Relaxed surfaces of Y2Mo3O12 (Pbcn)

Miller indices refer to the conventional cell with roughly a = 14.0 Å, b = 10.0 Å, c = 10.1 Å. A slab's termination, or an adsorbate's site, needn't be the most stable one. Unless it was free, the lattice is the bulk crystal's, which may come from another functional.

A (100) slab with F added as an adsorbate (1 F, 12 Mo, 48 O and 8 Y atoms, net moment 1 μB), relaxed in r2SCAN with the first 50 atoms held:
69
Lattice="10.0194 0 0 0 10.1281 0 0 0 28.8702" pbc="T T F"
O 8.237 4.704 6.369
O 1.783 9.768 6.369
O 8.626 2.089 7.424
O 1.394 7.153 7.424
Mo 8.993 3.836 7.608
O 0.749 4.121 7.56
Mo 1.026 8.9 7.608
O 9.27 9.185 7.56
Y 7.651 0.325 8.236
Y 2.369 5.389 8.236
O 5.803 1.622 8.434
O 4.217 6.686 8.434
O 3.789 3.688 8.552
O 6.23 8.752 8.552
O 8.36 4.394 9.187
O 1.66 9.458 9.187
Mo 4.757 2.555 9.5
Mo 5.262 7.619 9.5
O 8.204 0.591 10.312
O 1.815 5.655 10.312
O 3.691 1.464 10.382
O 6.328 6.528 10.382
O 5.763 3.441 10.65
O 4.256 8.505 10.65
Y 7.511 4.785 11.173
Y 2.509 9.849 11.173
O 0.685 0.981 11.681
O 9.334 6.045 11.681
Mo 8.965 1.212 11.796
Mo 1.055 6.276 11.796
O 8.583 2.923 11.958
O 1.437 7.987 11.958
O 3.336 0.314 13.198
O 8.345 0.314 13.172
O 1.674 5.378 13.172
O 6.684 5.378 13.198
O 3.573 2.923 14.412
O 6.447 7.987 14.412
Mo 3.955 1.212 14.574
Mo 6.064 6.276 14.574
O 5.695 0.981 14.689
O 4.324 6.045 14.689
Y 2.501 4.785 15.198
Y 7.518 9.849 15.198
O 0.753 3.441 15.72
O 9.266 8.505 15.72
O 8.701 1.464 15.988
O 1.318 6.528 15.988
O 3.195 0.591 16.058
O 6.825 5.655 16.058
Mo 9.768 2.555 16.872
Mo 0.268 7.632 16.87
O 6.485 9.223 17.06
O 3.358 4.412 17.179
O 8.805 3.701 17.813
O 1.263 8.76 17.802
O 0.813 1.634 17.929
O 9.252 6.698 17.944
Y 2.66 0.351 18.138
Y 7.402 5.403 18.126
O 7.486 0.138 18.822
Mo 3.983 3.871 18.766
O 5.753 4.196 18.831
Mo 6.119 8.955 18.814
O 4.367 9.28 18.801
O 3.632 2.12 18.944
O 6.484 7.226 18.956
O 3.196 4.731 19.989
F 6.336 9.346 20.65

A (100) slab with F added as an adsorbate (1 F, 12 Mo, 48 O and 8 Y atoms, net moment 1 μB), relaxed in r2SCAN with the first 50 atoms held:
69
Lattice="10.0194 0 0 0 10.1281 0 0 0 28.8702" pbc="T T F"
O 8.237 4.704 6.369
O 1.783 9.768 6.369
O 8.626 2.089 7.424
O 1.394 7.153 7.424
Mo 8.993 3.836 7.608
O 0.749 4.121 7.56
Mo 1.026 8.9 7.608
O 9.27 9.185 7.56
Y 7.651 0.325 8.236
Y 2.369 5.389 8.236
O 5.803 1.622 8.434
O 4.217 6.686 8.434
O 3.789 3.688 8.552
O 6.23 8.752 8.552
O 8.36 4.394 9.187
O 1.66 9.458 9.187
Mo 4.757 2.555 9.5
Mo 5.262 7.619 9.5
O 8.204 0.591 10.312
O 1.815 5.655 10.312
O 3.691 1.464 10.382
O 6.328 6.528 10.382
O 5.763 3.441 10.65
O 4.256 8.505 10.65
Y 7.511 4.785 11.173
Y 2.509 9.849 11.173
O 0.685 0.981 11.681
O 9.334 6.045 11.681
Mo 8.965 1.212 11.796
Mo 1.055 6.276 11.796
O 8.583 2.923 11.958
O 1.437 7.987 11.958
O 3.336 0.314 13.198
O 8.345 0.314 13.172
O 1.674 5.378 13.172
O 6.684 5.378 13.198
O 3.573 2.923 14.412
O 6.447 7.987 14.412
Mo 3.955 1.212 14.574
Mo 6.064 6.276 14.574
O 5.695 0.981 14.689
O 4.324 6.045 14.689
Y 2.501 4.785 15.198
Y 7.518 9.849 15.198
O 0.753 3.441 15.72
O 9.266 8.505 15.72
O 8.701 1.464 15.988
O 1.318 6.528 15.988
O 3.195 0.591 16.058
O 6.825 5.655 16.058
Mo 9.762 2.556 16.863
Mo 0.257 7.624 16.866
O 6.629 9.57 17.211
O 3.215 4.405 17.253
O 8.789 3.67 17.794
O 1.239 8.753 17.819
O 9.22 6.722 17.924
O 0.768 1.622 17.954
Y 2.571 0.35 18.127
Y 7.462 5.357 18.368
O 5.683 4.01 18.696
O 6.157 7.164 18.746
Mo 5.986 8.935 18.744
Mo 3.917 3.843 18.79
O 4.262 9.351 18.902
O 3.479 2.136 19.034
O 3.329 4.812 20.087
O 6.891 9.575 20.058
F 7.796 5.407 20.361

A (100) slab with F added as an adsorbate (1 F, 12 Mo, 48 O and 8 Y atoms, net moment 1 μB), relaxed in r2SCAN with the first 50 atoms held:
69
Lattice="10.0194 0 0 0 10.1281 0 0 0 28.8702" pbc="T T F"
O 8.237 4.704 6.369
O 1.783 9.768 6.369
O 8.626 2.089 7.424
O 1.394 7.153 7.424
Mo 8.993 3.836 7.608
O 0.749 4.121 7.56
Mo 1.026 8.9 7.608
O 9.27 9.185 7.56
Y 7.651 0.325 8.236
Y 2.369 5.389 8.236
O 5.803 1.622 8.434
O 4.217 6.686 8.434
O 3.789 3.688 8.552
O 6.23 8.752 8.552
O 8.36 4.394 9.187
O 1.66 9.458 9.187
Mo 4.757 2.555 9.5
Mo 5.262 7.619 9.5
O 8.204 0.591 10.312
O 1.815 5.655 10.312
O 3.691 1.464 10.382
O 6.328 6.528 10.382
O 5.763 3.441 10.65
O 4.256 8.505 10.65
Y 7.511 4.785 11.173
Y 2.509 9.849 11.173
O 0.685 0.981 11.681
O 9.334 6.045 11.681
Mo 8.965 1.212 11.796
Mo 1.055 6.276 11.796
O 8.583 2.923 11.958
O 1.437 7.987 11.958
O 3.336 0.314 13.198
O 8.345 0.314 13.172
O 1.674 5.378 13.172
O 6.684 5.378 13.198
O 3.573 2.923 14.412
O 6.447 7.987 14.412
Mo 3.955 1.212 14.574
Mo 6.064 6.276 14.574
O 5.695 0.981 14.689
O 4.324 6.045 14.689
Y 2.501 4.785 15.198
Y 7.518 9.849 15.198
O 0.753 3.441 15.72
O 9.266 8.505 15.72
O 8.701 1.464 15.988
O 1.318 6.528 15.988
O 3.195 0.591 16.058
O 6.825 5.655 16.058
F 1.721 8.98 16.528
Mo 0.247 7.61 16.846
Mo 9.777 2.541 16.87
O 3.308 4.366 17.199
O 6.672 9.405 17.181
O 8.812 3.664 17.839
O 9.195 6.611 17.807
O 0.786 1.573 17.922
Y 2.577 0.198 18.105
Y 7.334 5.317 18.13
O 0.875 8.535 18.426
Mo 3.957 3.72 18.736
Mo 6.005 8.839 18.743
O 4.22 9.058 18.747
O 3.619 1.963 18.842
O 5.731 4.036 18.781
O 6.433 7.106 18.959
O 3.201 4.509 20.026
O 6.694 9.744 19.994

A (100) slab with F added as an adsorbate (1 F, 12 Mo, 48 O and 8 Y atoms, net moment 1 μB), relaxed in r2SCAN with the first 50 atoms held:
69
Lattice="10.0194 0 0 0 10.1281 0 0 0 28.8702" pbc="T T F"
O 8.237 4.704 6.369
O 1.783 9.768 6.369
O 8.626 2.089 7.424
O 1.394 7.153 7.424
Mo 8.993 3.836 7.608
O 0.749 4.121 7.56
Mo 1.026 8.9 7.608
O 9.27 9.185 7.56
Y 7.651 0.325 8.236
Y 2.369 5.389 8.236
O 5.803 1.622 8.434
O 4.217 6.686 8.434
O 3.789 3.688 8.552
O 6.23 8.752 8.552
O 8.36 4.394 9.187
O 1.66 9.458 9.187
Mo 4.757 2.555 9.5
Mo 5.262 7.619 9.5
O 8.204 0.591 10.312
O 1.815 5.655 10.312
O 3.691 1.464 10.382
O 6.328 6.528 10.382
O 5.763 3.441 10.65
O 4.256 8.505 10.65
Y 7.511 4.785 11.173
Y 2.509 9.849 11.173
O 0.685 0.981 11.681
O 9.334 6.045 11.681
Mo 8.965 1.212 11.796
Mo 1.055 6.276 11.796
O 8.583 2.923 11.958
O 1.437 7.987 11.958
O 3.336 0.314 13.198
O 8.345 0.314 13.172
O 1.674 5.378 13.172
O 6.684 5.378 13.198
O 3.573 2.923 14.412
O 6.447 7.987 14.412
Mo 3.955 1.212 14.574
Mo 6.064 6.276 14.574
O 5.695 0.981 14.689
O 4.324 6.045 14.689
Y 2.501 4.785 15.198
Y 7.518 9.849 15.198
O 0.753 3.441 15.72
O 9.266 8.505 15.72
O 8.701 1.464 15.988
O 1.318 6.528 15.988
O 3.195 0.591 16.058
O 6.825 5.655 16.058
Mo 9.78 2.545 16.875
Mo 0.24 7.604 16.872
O 3.92 4.803 17.038
O 6.66 9.399 17.174
O 8.793 3.656 17.835
O 1.214 8.721 17.836
O 0.769 1.544 17.916
F 2.093 4.163 17.884
O 9.194 6.665 17.913
Y 2.627 0.3 18.131
Y 7.361 5.343 18.121
O 5.707 4.009 18.693
Mo 3.918 3.867 18.773
Mo 6.031 8.848 18.756
O 4.265 9.192 18.825
O 3.576 2.123 18.919
O 6.358 7.091 18.941
O 6.823 9.694 19.987
O 3.485 4.687 20.174

A (100) slab (12 Mo, 48 O and 8 Y atoms), relaxed in HSE06+D4 with the first 50 atoms held:
68
Lattice="10.0194 0 0 0 10.1281 0 0 0 28.8702" pbc="T T F"
O 8.237 4.704 6.369
O 1.783 9.768 6.369
O 8.626 2.089 7.424
O 1.394 7.153 7.424
Mo 8.993 3.836 7.608
O 0.749 4.121 7.56
Mo 1.026 8.9 7.608
O 9.27 9.185 7.56
Y 7.651 0.325 8.236
Y 2.369 5.389 8.236
O 5.803 1.622 8.434
O 4.217 6.686 8.434
O 3.789 3.688 8.552
O 6.23 8.752 8.552
O 8.36 4.394 9.187
O 1.66 9.458 9.187
Mo 4.757 2.555 9.5
Mo 5.262 7.619 9.5
O 8.204 0.591 10.312
O 1.815 5.655 10.312
O 3.691 1.464 10.382
O 6.328 6.528 10.382
O 5.763 3.441 10.65
O 4.256 8.505 10.65
Y 7.511 4.785 11.173
Y 2.509 9.849 11.173
O 0.685 0.981 11.681
O 9.334 6.045 11.681
Mo 8.965 1.212 11.796
Mo 1.055 6.276 11.796
O 8.583 2.923 11.958
O 1.437 7.987 11.958
O 3.336 0.314 13.198
O 8.345 0.314 13.172
O 1.674 5.378 13.172
O 6.684 5.378 13.198
O 3.573 2.923 14.412
O 6.447 7.987 14.412
Mo 3.955 1.212 14.574
Mo 6.064 6.276 14.574
O 5.695 0.981 14.689
O 4.324 6.045 14.689
Y 2.501 4.785 15.198
Y 7.518 9.849 15.198
O 0.753 3.441 15.72
O 9.266 8.505 15.72
O 8.701 1.464 15.988
O 1.318 6.528 15.988
O 3.195 0.591 16.058
O 6.825 5.655 16.058
Mo 9.769 2.55 16.85
Mo 0.25 7.614 16.85
O 3.364 4.381 17.161
O 6.655 9.445 17.161
O 8.812 3.677 17.795
O 1.207 8.741 17.795
O 0.791 1.616 17.898
O 9.229 6.68 17.898
Y 2.631 0.309 18.117
Y 7.388 5.373 18.117
Mo 4.002 3.811 18.717
Mo 6.018 8.875 18.717
O 5.765 4.098 18.756
O 4.254 9.162 18.756
O 3.628 2.077 18.885
O 6.392 7.141 18.885
O 3.257 4.664 19.954
O 6.762 9.728 19.954

A (100) slab with F added as an adsorbate (1 F, 12 Mo, 48 O and 8 Y atoms, net moment 1 μB), relaxed in HSE06+D4 with the first 50 atoms held:
69
Lattice="10.0194 0 0 0 10.1281 0 0 0 28.8702" pbc="T T F"
O 8.237 4.704 6.369
O 1.783 9.768 6.369
O 8.626 2.089 7.424
O 1.394 7.153 7.424
Mo 8.993 3.836 7.608
O 0.749 4.121 7.56
Mo 1.026 8.9 7.608
O 9.27 9.185 7.56
Y 7.651 0.325 8.236
Y 2.369 5.389 8.236
O 5.803 1.622 8.434
O 4.217 6.686 8.434
O 3.789 3.688 8.552
O 6.23 8.752 8.552
O 8.36 4.394 9.187
O 1.66 9.458 9.187
Mo 4.757 2.555 9.5
Mo 5.262 7.619 9.5
O 8.204 0.591 10.312
O 1.815 5.655 10.312
O 3.691 1.464 10.382
O 6.328 6.528 10.382
O 5.763 3.441 10.65
O 4.256 8.505 10.65
Y 7.511 4.785 11.173
Y 2.509 9.849 11.173
O 0.685 0.981 11.681
O 9.334 6.045 11.681
Mo 8.965 1.212 11.796
Mo 1.055 6.276 11.796
O 8.583 2.923 11.958
O 1.437 7.987 11.958
O 3.336 0.314 13.198
O 8.345 0.314 13.172
O 1.674 5.378 13.172
O 6.684 5.378 13.198
O 3.573 2.923 14.412
O 6.447 7.987 14.412
Mo 3.955 1.212 14.574
Mo 6.064 6.276 14.574
O 5.695 0.981 14.689
O 4.324 6.045 14.689
Y 2.501 4.785 15.198
Y 7.518 9.849 15.198
O 0.753 3.441 15.72
O 9.266 8.505 15.72
O 8.701 1.464 15.988
O 1.318 6.528 15.988
O 3.195 0.591 16.058
O 6.825 5.655 16.058
Mo 9.768 2.552 16.851
Mo 0.266 7.628 16.85
O 6.485 9.263 17.057
O 3.369 4.406 17.161
O 8.815 3.692 17.785
O 1.248 8.752 17.776
O 0.805 1.631 17.895
O 9.255 6.696 17.91
Y 2.644 0.341 18.118
Y 7.413 5.39 18.107
Mo 4.001 3.851 18.723
O 4.353 9.26 18.744
O 5.759 4.177 18.778
Mo 6.091 8.94 18.772
O 7.444 0.129 18.87
O 3.643 2.111 18.88
O 6.463 7.224 18.864
O 3.227 4.692 19.95
F 6.274 9.259 20.62

A (100) slab with OH added as an adsorbate (1 H, 12 Mo, 49 O and 8 Y atoms, net moment 1 μB), relaxed in r2SCAN with the first 34 atoms held:
70
Lattice="10.0194 0 0 0 10.1281 0 0 0 28.8702" pbc="T T F"
O 8.234 4.707 6.374
O 1.786 9.771 6.374
O 8.626 2.091 7.422
O 1.393 7.155 7.422
Mo 8.993 3.837 7.609
O 0.749 4.124 7.559
Mo 1.026 8.901 7.609
O 9.271 9.188 7.559
Y 7.651 0.327 8.235
Y 2.369 5.391 8.235
O 5.803 1.624 8.433
O 4.217 6.688 8.433
O 3.789 3.69 8.554
O 6.231 8.754 8.554
O 8.362 4.39 9.191
O 1.658 9.455 9.191
Mo 4.757 2.554 9.5
Mo 5.263 7.618 9.5
O 8.206 0.594 10.31
O 1.813 5.658 10.31
O 3.692 1.461 10.38
O 6.328 6.525 10.38
O 5.763 3.437 10.652
O 4.257 8.501 10.652
Y 7.51 4.783 11.175
Y 2.51 9.847 11.175
O 0.687 0.98 11.682
O 9.332 6.044 11.682
Mo 8.967 1.211 11.796
Mo 1.053 6.275 11.796
O 8.584 2.922 11.962
O 1.435 7.986 11.962
O 8.347 0.312 13.17
O 1.673 5.376 13.17
O 6.559 5.462 13.092
O 3.323 0.326 13.205
O 3.568 2.912 14.47
Mo 3.924 1.193 14.606
Mo 6.137 6.183 14.631
O 6.58 7.895 14.607
O 5.656 0.918 14.758
O 4.398 5.961 14.87
Y 2.494 4.797 15.217
Y 7.543 9.862 15.215
O 9.407 8.664 15.692
O 0.724 3.496 15.764
O 7.098 5.294 15.83
O 8.627 1.56 15.971
O 1.334 6.568 15.99
O 3.112 0.569 16.062
Mo 9.71 2.605 16.886
Mo 0.26 7.666 16.854
O 3.273 4.446 17.262
O 6.861 9.476 17.295
O 5.564 6.953 17.422
H 4.665 6.679 17.655
O 9.111 6.752 17.802
O 0.723 1.609 17.917
O 8.766 3.727 17.87
O 1.222 8.703 17.919
Y 7.284 5.428 18.009
Y 2.575 0.335 18.14
Mo 6.035 8.88 18.75
O 4.274 9.189 18.686
Mo 3.954 3.825 18.798
O 5.726 4.103 18.766
O 3.562 2.079 18.972
O 6.541 7.163 19.34
O 6.636 9.796 20.035
O 3.275 4.701 20.077

A (100) slab with OH added as an adsorbate (1 H, 12 Mo, 49 O and 8 Y atoms, net moment 1 μB), relaxed in r2SCAN with the first 34 atoms held:
70
Lattice="10.0194 0 0 0 10.1281 0 0 0 28.8702" pbc="T T F"
O 8.234 4.707 6.374
O 1.786 9.771 6.374
O 8.626 2.091 7.422
O 1.393 7.155 7.422
Mo 8.993 3.837 7.609
O 0.749 4.124 7.559
Mo 1.026 8.901 7.609
O 9.271 9.188 7.559
Y 7.651 0.327 8.235
Y 2.369 5.391 8.235
O 5.803 1.624 8.433
O 4.217 6.688 8.433
O 3.789 3.69 8.554
O 6.231 8.754 8.554
O 8.362 4.39 9.191
O 1.658 9.455 9.191
Mo 4.757 2.554 9.5
Mo 5.263 7.618 9.5
O 8.206 0.594 10.31
O 1.813 5.658 10.31
O 3.692 1.461 10.38
O 6.328 6.525 10.38
O 5.763 3.437 10.652
O 4.257 8.501 10.652
Y 7.51 4.783 11.175
Y 2.51 9.847 11.175
O 0.687 0.98 11.682
O 9.332 6.044 11.682
Mo 8.967 1.211 11.796
Mo 1.053 6.275 11.796
O 8.584 2.922 11.962
O 1.435 7.986 11.962
O 8.347 0.312 13.17
O 1.673 5.376 13.17
O 3.391 0.352 13.146
O 6.757 5.389 13.229
O 6.465 7.982 14.467
O 4.353 6.008 14.639
Mo 6.092 6.267 14.596
Mo 3.888 1.099 14.654
O 3.448 2.814 14.653
O 5.635 0.917 14.833
Y 2.504 4.805 15.19
Y 7.526 9.879 15.224
O 9.27 8.519 15.707
O 0.671 3.602 15.794
O 1.399 6.628 15.888
O 3.041 0.251 15.953
O 8.788 1.456 16.028
O 6.802 5.631 16.102
Mo 0.286 7.621 16.816
Mo 9.799 2.588 16.927
O 3.35 4.626 17.231
O 6.752 9.443 17.235
O 9.304 6.585 17.832
O 1.199 8.73 17.842
O 0.955 1.708 17.912
O 8.771 3.612 17.938
O 4.116 1.958 17.998
Y 2.693 0.22 18.152
Y 7.426 5.403 18.162
Mo 4.08 3.647 18.527
Mo 6.127 8.914 18.823
O 5.741 4.213 18.866
O 4.34 9.131 18.874
O 6.566 7.186 19.05
O 3.089 3.693 19.939
O 6.844 9.844 20.041
O 2.036 1.273 20.181
H 2.346 2.228 20.241

A (100) slab (12 Mo, 48 O and 8 Y atoms), relaxed in HSE06+D4 with the first 34 atoms held:
68
Lattice="10.0194 0 0 0 10.1281 0 0 0 28.8702" pbc="T T F"
O 8.234 4.707 6.374
O 1.786 9.771 6.374
O 8.626 2.091 7.422
O 1.393 7.155 7.422
Mo 8.993 3.837 7.609
O 0.749 4.124 7.559
Mo 1.026 8.901 7.609
O 9.271 9.188 7.559
Y 7.651 0.327 8.235
Y 2.369 5.391 8.235
O 5.803 1.624 8.433
O 4.217 6.688 8.433
O 3.789 3.69 8.554
O 6.231 8.754 8.554
O 8.362 4.39 9.191
O 1.658 9.455 9.191
Mo 4.757 2.554 9.5
Mo 5.263 7.618 9.5
O 8.206 0.594 10.31
O 1.813 5.658 10.31
O 3.692 1.461 10.38
O 6.328 6.525 10.38
O 5.763 3.437 10.652
O 4.257 8.501 10.652
Y 7.51 4.783 11.175
Y 2.51 9.847 11.175
O 0.687 0.98 11.682
O 9.332 6.044 11.682
Mo 8.967 1.211 11.796
Mo 1.053 6.275 11.796
O 8.584 2.922 11.962
O 1.435 7.986 11.962
O 8.347 0.312 13.17
O 1.673 5.376 13.17
O 3.358 0.331 13.169
O 6.661 5.395 13.169
O 3.582 2.907 14.413
O 6.437 7.971 14.413
Mo 3.964 1.207 14.547
Mo 6.056 6.271 14.547
O 5.689 0.973 14.674
O 4.331 6.037 14.674
Y 2.505 4.777 15.176
Y 7.515 9.841 15.176
O 0.758 3.429 15.685
O 9.261 8.493 15.685
O 8.712 1.462 15.929
O 1.307 6.526 15.929
O 3.192 0.564 15.999
O 6.827 5.628 15.999
Mo 9.773 2.536 16.809
Mo 0.247 7.6 16.809
O 3.352 4.407 17.154
O 6.668 9.471 17.154
O 8.812 3.659 17.756
O 1.208 8.723 17.756
O 0.79 1.594 17.855
O 9.229 6.658 17.855
Y 2.631 0.29 18.061
Y 7.389 5.354 18.061
Mo 4.006 3.798 18.689
O 5.771 4.078 18.709
Mo 6.013 8.862 18.689
O 4.248 9.143 18.709
O 3.629 2.061 18.822
O 6.39 7.125 18.822
O 3.283 4.626 19.955
O 6.736 9.69 19.955

A (100) slab with OH added as an adsorbate (1 H, 12 Mo, 49 O and 8 Y atoms, net moment 1 μB), relaxed in HSE06+D4 with the first 34 atoms held:
70
Lattice="10.0194 0 0 0 10.1281 0 0 0 28.8702" pbc="T T F"
O 8.234 4.707 6.374
O 1.786 9.771 6.374
O 8.626 2.091 7.422
O 1.393 7.155 7.422
Mo 8.993 3.837 7.609
O 0.749 4.124 7.559
Mo 1.026 8.901 7.609
O 9.271 9.188 7.559
Y 7.651 0.327 8.235
Y 2.369 5.391 8.235
O 5.803 1.624 8.433
O 4.217 6.688 8.433
O 3.789 3.69 8.554
O 6.231 8.754 8.554
O 8.362 4.39 9.191
O 1.658 9.455 9.191
Mo 4.757 2.554 9.5
Mo 5.263 7.618 9.5
O 8.206 0.594 10.31
O 1.813 5.658 10.31
O 3.692 1.461 10.38
O 6.328 6.525 10.38
O 5.763 3.437 10.652
O 4.257 8.501 10.652
Y 7.51 4.783 11.175
Y 2.51 9.847 11.175
O 0.687 0.98 11.682
O 9.332 6.044 11.682
Mo 8.967 1.211 11.796
Mo 1.053 6.275 11.796
O 8.584 2.922 11.962
O 1.435 7.986 11.962
O 8.347 0.312 13.17
O 1.673 5.376 13.17
O 3.413 0.372 13.114
O 6.718 5.395 13.197
O 6.436 7.962 14.445
Mo 3.9 1.104 14.615
O 3.484 2.811 14.619
O 4.346 5.993 14.636
Mo 6.069 6.259 14.563
O 5.628 0.895 14.814
Y 2.501 4.779 15.167
Y 7.515 9.851 15.194
O 9.261 8.482 15.647
O 0.688 3.528 15.711
O 3.03 0.264 15.885
O 1.35 6.571 15.869
O 8.769 1.436 15.976
O 6.801 5.619 16.04
Mo 9.794 2.556 16.845
Mo 0.259 7.598 16.762
O 3.329 4.585 17.21
O 6.762 9.415 17.202
O 0.921 1.675 17.834
O 8.795 3.614 17.831
O 9.268 6.605 17.789
O 1.183 8.71 17.754
O 4.094 1.932 17.93
Y 2.664 0.199 18.064
Y 7.424 5.372 18.087
Mo 4.088 3.603 18.466
Mo 6.082 8.86 18.74
O 4.308 9.087 18.728
O 5.75 4.154 18.756
O 6.502 7.137 18.941
O 3.147 3.631 19.898
O 6.754 9.754 19.991
O 2.12 1.223 20.176
H 2.448 2.175 20.227
